Relaxed crystal structures

Sr4NiTaO8 (Cmmm), relaxed in r2SCAN+U:
{"group": "Cmmm", "cell": {"a": 5.574, "b": 12.463, "c": 5.556}, "sites": [["Sr", "4i", 0, 0.354, 0], ["Sr", "4j", 0, 0.1422, 0.5], ["Ni", "2a", 0, 0, 0], ["Ta", "2c", 0.5, 0, 0.5], ["O", "4i", 0, 0.1562, 0], ["O", "4j", 0, 0.3381, 0.5], ["O", "8o", 0.2524, 0, 0.2515]]}
